Relaxed structures from a DFT study of RuH2(PF3) adsorbed on Al-terminated RuAl(100) precovered with 7.4 Al per nm²

They can include metastable forms and reference structures, such as a clean host or a free molecule. Learned potentials proposed many of the starting structures, and made any amorphous part.

A slab (Al56F3H2PRu37), relaxed in rev-vdW-DF2 with the first 48 atoms held:
99
Lattice="10.7907 0 0 -4.1503 9.9606 0 0 0 27.5" pbc="T T F"
Al 0 0 6
Al 4.15 0.83 6
Al 8.3 1.66 6
Al 1.66 2.49 6
Al 5.81 3.32 6
Al -0.83 4.15 6
Al 3.32 4.98 6
Al 7.471 5.81 6
Al 0.83 6.64 6
Al 4.98 7.471 6
Al -1.66 8.3 6
Al 2.49 9.131 6
Ru 2.075 0.415 7.496
Ru 6.225 1.245 7.496
Ru -0.415 2.075 7.496
Ru 3.735 2.905 7.496
Ru 7.886 3.735 7.496
Ru 1.245 4.565 7.496
Ru 5.395 5.395 7.496
Ru -1.245 6.225 7.496
Ru 2.905 7.056 7.496
Ru 7.055 7.886 7.496
Ru 0.415 8.716 7.496
Ru 4.565 9.546 7.496
Al 0 0 8.993
Al 4.15 0.83 8.993
Al 8.3 1.66 8.993
Al 1.66 2.49 8.993
Al 5.81 3.32 8.993
Al -0.83 4.15 8.993
Al 3.32 4.98 8.993
Al 7.471 5.81 8.993
Al 0.83 6.64 8.993
Al 4.98 7.471 8.993
Al -1.66 8.3 8.993
Al 2.49 9.131 8.993
Ru 2.075 0.415 10.489
Ru 6.225 1.245 10.489
Ru -0.415 2.075 10.489
Ru 3.735 2.905 10.489
Ru 7.886 3.735 10.489
Ru 1.245 4.565 10.489
Ru 5.395 5.395 10.489
Ru -1.245 6.225 10.489
Ru 2.905 7.056 10.489
Ru 7.055 7.886 10.489
Ru 0.415 8.716 10.489
Ru 4.565 9.546 10.489
Al -0.853 4.166 11.934
Al 4.15 0.83 11.969
Al 8.299 1.647 11.963
Al 1.683 2.474 11.967
Al 5.803 3.337 11.983
Al 3.334 4.98 11.983
Al 7.443 5.829 11.992
Al 0.842 6.647 11.963
Al 4.998 7.458 12.008
Al -1.679 8.301 11.983
Al 2.499 9.124 11.968
Al -4.144 9.948 11.983
Ru -0.427 2.111 13.45
Ru 1.207 4.563 13.45
Ru 2.081 0.407 13.543
Ru 6.258 1.261 13.498
Ru 3.745 2.903 13.543
Ru 7.892 3.732 13.503
Ru -1.24 6.221 13.503
Ru 2.922 7.042 13.523
Ru 0.412 8.68 13.499
Ru 4.584 9.535 13.523
Ru 5.367 5.388 13.602
Ru 7.052 7.914 13.599
Al 4.189 0.805 14.743
Al 2.501 9.124 14.745
Al 1.61 2.523 14.806
Al -0.837 4.154 14.78
Al 7.484 5.803 14.798
Al -0.033 0.138 14.855
Al 8.342 1.675 14.86
Al 5.864 3.323 14.878
Al 3.179 4.957 14.855
Al 0.833 6.597 14.86
Al -1.644 8.25 14.878
Al 5.007 7.455 15.016
Al 2.14 0.438 16.562
Al 6.214 1.15 16.587
Al 3.738 2.838 16.562
Al 0.499 8.762 16.586
Al 2.758 7.187 16.744
Al 4.387 9.633 16.747
Al 4.93 5.23 16.79
Al 7.028 8.382 16.795
Ru 5.021 7.443 17.811
H 5.334 5.892 18.47
H 6.566 7.768 18.478
P 4.108 8.024 19.742
F 2.778 8.907 19.806
F 3.619 6.904 20.755
F 4.934 8.884 20.789

A slab (Al56F3H2PRu37), relaxed in rev-vdW-DF2 with the first 48 atoms held:
99
Lattice="10.7907 0 0 -4.1503 9.9606 0 0 0 27.5" pbc="T T F"
Al 0 0 6
Al 4.15 0.83 6
Al 8.3 1.66 6
Al 1.66 2.49 6
Al 5.81 3.32 6
Al -0.83 4.15 6
Al 3.32 4.98 6
Al 7.471 5.81 6
Al 0.83 6.64 6
Al 4.98 7.471 6
Al -1.66 8.3 6
Al 2.49 9.131 6
Ru 2.075 0.415 7.496
Ru 6.225 1.245 7.496
Ru -0.415 2.075 7.496
Ru 3.735 2.905 7.496
Ru 7.886 3.735 7.496
Ru 1.245 4.565 7.496
Ru 5.395 5.395 7.496
Ru -1.245 6.225 7.496
Ru 2.905 7.056 7.496
Ru 7.055 7.886 7.496
Ru 0.415 8.716 7.496
Ru 4.565 9.546 7.496
Al 0 0 8.993
Al 4.15 0.83 8.993
Al 8.3 1.66 8.993
Al 1.66 2.49 8.993
Al 5.81 3.32 8.993
Al -0.83 4.15 8.993
Al 3.32 4.98 8.993
Al 7.471 5.81 8.993
Al 0.83 6.64 8.993
Al 4.98 7.471 8.993
Al -1.66 8.3 8.993
Al 2.49 9.131 8.993
Ru 2.075 0.415 10.489
Ru 6.225 1.245 10.489
Ru -0.415 2.075 10.489
Ru 3.735 2.905 10.489
Ru 7.886 3.735 10.489
Ru 1.245 4.565 10.489
Ru 5.395 5.395 10.489
Ru -1.245 6.225 10.489
Ru 2.905 7.056 10.489
Ru 7.055 7.886 10.489
Ru 0.415 8.716 10.489
Ru 4.565 9.546 10.489
Al -0.854 4.165 11.934
Al 4.15 0.83 11.969
Al 8.3 1.647 11.963
Al 1.683 2.474 11.967
Al 5.803 3.338 11.983
Al 3.335 4.98 11.984
Al 7.442 5.828 11.992
Al 0.843 6.648 11.963
Al 4.997 7.457 12.008
Al -1.677 8.301 11.982
Al 2.499 9.123 11.968
Al -4.144 9.949 11.982
Ru 1.207 4.562 13.449
Ru 2.081 0.406 13.544
Ru 6.258 1.261 13.496
Ru -0.427 2.11 13.451
Ru 3.745 2.902 13.541
Ru 7.892 3.732 13.503
Ru -1.24 6.221 13.502
Ru 2.922 7.042 13.526
Ru 0.413 8.68 13.5
Ru 4.584 9.535 13.521
Ru 5.368 5.388 13.607
Ru 7.053 7.915 13.593
Al 4.189 0.805 14.743
Al 2.502 9.126 14.745
Al 1.61 2.523 14.806
Al -0.837 4.154 14.78
Al 7.485 5.805 14.799
Al -0.034 0.135 14.855
Al 8.342 1.674 14.861
Al 5.864 3.321 14.878
Al 3.177 4.955 14.854
Al 0.831 6.596 14.86
Al -1.645 8.25 14.878
Al 5.011 7.459 15.016
Al 2.139 0.439 16.561
Al 6.214 1.151 16.588
Al 3.738 2.838 16.563
Al 0.5 8.761 16.585
Al 2.76 7.188 16.736
Al 4.932 5.231 16.783
Al 7.029 8.383 16.802
Al 4.387 9.636 16.753
Ru 5.019 7.441 17.809
H 5.387 5.892 18.449
H 6.54 7.819 18.498
P 4.07 7.959 19.741
F 2.787 8.908 19.816
F 3.488 6.81 20.67
F 4.904 8.711 20.863

A slab (Al56F3H2PRu37), relaxed in rev-vdW-DF2 with the first 48 atoms held:
99
Lattice="10.7907 0 0 -4.1503 9.9606 0 0 0 27.5" pbc="T T F"
Al 0 0 6
Al 4.15 0.83 6
Al 8.3 1.66 6
Al 1.66 2.49 6
Al 5.81 3.32 6
Al -0.83 4.15 6
Al 3.32 4.98 6
Al 7.471 5.81 6
Al 0.83 6.64 6
Al 4.98 7.471 6
Al -1.66 8.3 6
Al 2.49 9.131 6
Ru 2.075 0.415 7.496
Ru 6.225 1.245 7.496
Ru -0.415 2.075 7.496
Ru 3.735 2.905 7.496
Ru 7.886 3.735 7.496
Ru 1.245 4.565 7.496
Ru 5.395 5.395 7.496
Ru -1.245 6.225 7.496
Ru 2.905 7.056 7.496
Ru 7.055 7.886 7.496
Ru 0.415 8.716 7.496
Ru 4.565 9.546 7.496
Al 0 0 8.993
Al 4.15 0.83 8.993
Al 8.3 1.66 8.993
Al 1.66 2.49 8.993
Al 5.81 3.32 8.993
Al -0.83 4.15 8.993
Al 3.32 4.98 8.993
Al 7.471 5.81 8.993
Al 0.83 6.64 8.993
Al 4.98 7.471 8.993
Al -1.66 8.3 8.993
Al 2.49 9.131 8.993
Ru 2.075 0.415 10.489
Ru 6.225 1.245 10.489
Ru -0.415 2.075 10.489
Ru 3.735 2.905 10.489
Ru 7.886 3.735 10.489
Ru 1.245 4.565 10.489
Ru 5.395 5.395 10.489
Ru -1.245 6.225 10.489
Ru 2.905 7.056 10.489
Ru 7.055 7.886 10.489
Ru 0.415 8.716 10.489
Ru 4.565 9.546 10.489
Al -0.853 4.166 11.934
Al 4.15 0.83 11.969
Al 8.299 1.647 11.963
Al 1.684 2.475 11.967
Al 5.803 3.337 11.983
Al 3.334 4.98 11.983
Al 7.443 5.829 11.992
Al 0.842 6.647 11.963
Al 4.998 7.459 12.008
Al -1.679 8.301 11.983
Al 2.499 9.124 11.968
Al -4.145 9.948 11.983
Ru -0.427 2.111 13.45
Ru 2.081 0.407 13.542
Ru 6.257 1.262 13.498
Ru 3.745 2.903 13.543
Ru 7.892 3.732 13.503
Ru 1.208 4.563 13.45
Ru -1.24 6.221 13.503
Ru 2.922 7.042 13.523
Ru 0.412 8.68 13.498
Ru 4.584 9.535 13.524
Ru 5.368 5.387 13.599
Ru 7.052 7.914 13.601
Al 4.188 0.805 14.743
Al 2.5 9.123 14.745
Al 1.61 2.524 14.806
Al -0.836 4.155 14.78
Al 7.483 5.802 14.798
Al -0.033 0.139 14.854
Al 8.342 1.675 14.86
Al 5.863 3.324 14.878
Al 3.18 4.958 14.854
Al 0.832 6.597 14.86
Al -1.643 8.25 14.878
Al 5.006 7.453 15.015
Al 2.139 0.438 16.562
Al 6.215 1.15 16.586
Al 3.738 2.838 16.562
Al 0.498 8.762 16.587
Al 2.757 7.187 16.746
Al 4.388 9.632 16.743
Al 4.928 5.23 16.795
Al 7.028 8.38 16.792
Ru 5.021 7.444 17.81
H 5.314 5.895 18.479
H 6.57 7.755 18.473
P 4.127 8.057 19.741
F 2.793 8.934 19.805
F 3.658 6.957 20.785
F 4.964 8.944 20.757
